Relaxed structures from a DFT study of these cases:
- the reaction [C2H3O2]* + Ru(tmm)(CO)3 → [C2H3O2]Ru(tmm)(CO)2* + CO (Ru(tmm)(CO)3 = tricarbonyl(trimethylenemethane)ruthenium) at a full inhibitor layer of acetic acid (bound by AcOH + OH* → C2H3O2* + H2O; 5.4 per nm²), less one molecule per cell, on amorphous Al2O3 with 7.2 OH per nm²
- tricarbonyl(trimethylenemethane)ruthenium adsorbed on a full inhibitor layer of acetic acid (bound by AcOH + OH* → C2H3O2* + H2O; 5.4 per nm²), less one molecule per cell, on amorphous Al2O3 with 7.2 OH per nm²
- the reaction O-H* + Ru(tmm)(CO)3 → O-Ru(CO)3(tmm·H)* (Ru(tmm)(CO)3 = tricarbonyl(trimethylenemethane)ruthenium) at a full inhibitor layer of acetic acid (bound by AcOH + OH* → C2H3O2* + H2O; 5.4 per nm²), less one molecule per cell, on amorphous Al2O3 with 7.2 OH per nm²
- the reaction Ru(tmm)(CO)3 → Ru(tmm)(CO)2* + CO (Ru(tmm)(CO)3 = tricarbonyl(trimethylenemethane)ruthenium) at a full inhibitor layer of acetic acid (bound by AcOH + OH* → C2H3O2* + H2O; 5.4 per nm²), less one molecule per cell, on amorphous Al2O3 with 7.2 OH per nm²
- the reaction O-H* + Ru(tmm)(CO)3 → O-Ru(CO)3(tmm·H)* (Ru(tmm)(CO)3 = tricarbonyl(trimethylenemethane)ruthenium) at a full inhibitor layer of acetic acid (bound by AcOH + OH* → C2H3O2* + H2O; 5.4 per nm²) on amorphous Al2O3 with 7.2 OH per nm²
- the reaction [C2H3O2]* + Ru(tmm)(CO)3 → [C2H3O2]Ru(tmm)(CO)2* + CO (Ru(tmm)(CO)3 = tricarbonyl(trimethylenemethane)ruthenium) at a full inhibitor layer of acetic acid (bound by AcOH + OH* → C2H3O2* + H2O; 5.4 per nm²) on amorphous Al2O3 with 7.2 OH per nm²
- tricarbonyl(trimethylenemethane)ruthenium adsorbed on a full inhibitor layer of acetic acid (bound by AcOH + OH* → C2H3O2* + H2O; 5.4 per nm²) on amorphous Al2O3 with 7.2 OH per nm²
- the reaction Ru(tmm)(CO)3 → Ru(tmm)(CO)2* + CO (Ru(tmm)(CO)3 = tricarbonyl(trimethylenemethane)ruthenium) at a full inhibitor layer of acetic acid (bound by AcOH + OH* → C2H3O2* + H2O; 5.4 per nm²) on amorphous Al2O3 with 7.2 OH per nm²

They can include metastable forms and reference structures, such as a clean host or a free molecule. Learned potentials proposed many of the starting structures, and made any amorphous part.

A slab (Al36C16H30O68Ru), relaxed in r2SCAN+rVV10 with the first 52 atoms held:
151
Lattice="10.3634 0 0 -0.0736 10.699 0 0 0 30" pbc="T T F"
H 0.559 4.656 6
H 9.607 0.713 6.199
H 5.632 10.403 6.731
O 0.467 5.129 6.829
O 9.748 10.666 6.761
H 9.216 6.821 7.071
O 5.081 10.394 7.52
H 5.85 3.325 7.611
H 1.074 0.032 7.696
O 8.667 6.339 7.703
O 9.895 2.857 7.856
O 7.309 9.059 7.923
O 7.394 1.112 8.008
O 5.21 2.731 8.013
O 2.407 3.369 8.13
Al 9.449 4.684 8.081
Al 1.776 5.05 8.104
O 2.843 6.349 8.106
Al 8.641 10.293 8.097
O 1.708 0.529 8.281
Al 1.059 2.227 8.485
Al 5.694 1.061 8.626
O 7.882 4.029 8.639
O 9.609 8.793 8.656
Al 8.473 2.212 8.85
Al 5.698 9.097 8.78
Al 8.071 7.672 8.858
O 3.776 9.044 9.201
Al 3.864 3.176 9.336
O 0.419 4.942 9.326
O 9.387 0.712 9.424
Al 3.141 7.388 9.432
O 4.031 1.361 9.509
O 6.329 7.542 9.528
Al 2.936 10.63 9.5
O 5.972 10.427 9.972
Al 6.879 4.149 10.114
O 0.801 2.328 10.245
O 5.134 4.168 10.174
Al 10.305 8.272 10.16
O 1.593 7.613 10.329
O 9.011 7.104 10.36
O 7.605 2.534 10.503
O 2.728 4.054 10.619
Al 0.226 0.58 10.739
O 4.096 6.629 10.674
Al 0.954 4.024 10.781
O 1.936 10.629 10.955
O 7.274 5.504 11.122
Al 5.875 6.843 11.183
O 9.971 9.604 11.252
Al 4.009 4.947 11.604
Al 5.892 10.169 11.634
Al 8.892 5.908 11.692
O 10.044 4.508 11.936
Al 8.072 1.853 12.105
Al 1.972 7.297 12.097
O 6.38 8.496 12.128
O 9.759 1.267 12.297
O 4.41 10.601 12.501
O 6.847 0.664 12.572
O 2.435 5.658 12.552
O 5.274 5.938 12.607
O 0.305 7.468 12.749
Al 2.563 10.4 12.67
O 4.525 3.624 12.784
Al 10.042 9.126 12.92
O 2.88 8.533 13.007
O 2.335 1.437 13.22
O 7.717 3.197 13.214
O 8.57 5.894 13.443
O 0.891 10.172 13.573
Al 3.509 2.578 13.757
Al 6.06 3.45 13.751
Al 9.478 4.284 13.808
Al 0.479 1.172 13.867
Al 6.919 8.576 13.855
O 8.69 8.563 13.916
Al 5.426 0.377 14.006
Al 2.107 5.402 14.276
Al 5.086 6.126 14.291
O 0.202 2.883 14.363
O 5.11 2.036 14.497
Al 9.657 6.958 14.465
O 0.407 5.509 14.607
O 5.486 7.805 14.611
H 1.535 3.325 14.676
O 2.514 3.717 14.705
Al 3.633 8.321 14.653
O 6.669 10.109 14.752
O 3.433 6.425 14.865
O 4.01 10.134 14.934
O 6.075 4.816 14.959
O 9.329 0.911 15.216
H 3.317 10.591 15.446
O 8.688 3.958 15.536
O 0.402 7.989 15.578
O 1.757 0.959 15.729
Al 7.982 0.007 15.826
O 8.357 6.688 15.834
Al 9.623 2.526 15.979
Al 7.522 5.134 15.986
O 2.5 8.52 16.072
C 1.287 8.34 16.393
H 8.478 7.128 16.722
O 6.932 1.107 16.835
C 1.703 1.645 16.778
H 5.957 7.287 16.832
O 0.745 2.453 17.032
O 8.348 9.481 16.993
H 3.706 1.999 17.341
H 4.393 6.64 17.388
O 8.608 2.34 17.589
O 6.919 5.043 17.635
C 7.434 1.912 17.7
C 5.406 6.918 17.693
C 2.812 1.542 17.777
C 0.942 8.612 17.82
H 0.454 9.591 17.86
H 3.049 0.492 17.963
C 8.059 8.871 18.108
O 8.295 7.674 18.245
H 0.226 7.882 18.188
C 6.059 5.731 18.33
H 5.746 2.911 18.449
H 3.022 4.566 18.363
H 5.3 7.712 18.428
H 1.837 8.637 18.435
H 2.559 2.048 18.705
C 6.578 2.327 18.843
H 1.823 5.898 18.768
H 6.461 10.015 18.899
C 2.56 5.187 19.125
C 7.448 9.669 19.216
H 6.154 1.451 19.333
H 8.055 10.55 19.43
H 7.123 2.951 19.542
O 5.77 5.37 19.473
H 7.348 9.058 20.109
H 3.966 3.16 20.198
O 3.668 8.931 20.223
C 2.417 4.662 20.445
C 3.859 7.795 20.367
Ru 4.014 5.96 20.662
C 3.443 3.791 20.907
H 1.29 6.399 21.122
C 2.012 5.648 21.421
H 3.422 3.449 21.933
C 4.915 6.153 22.308
H 1.963 5.351 22.461
O 5.394 6.264 23.347
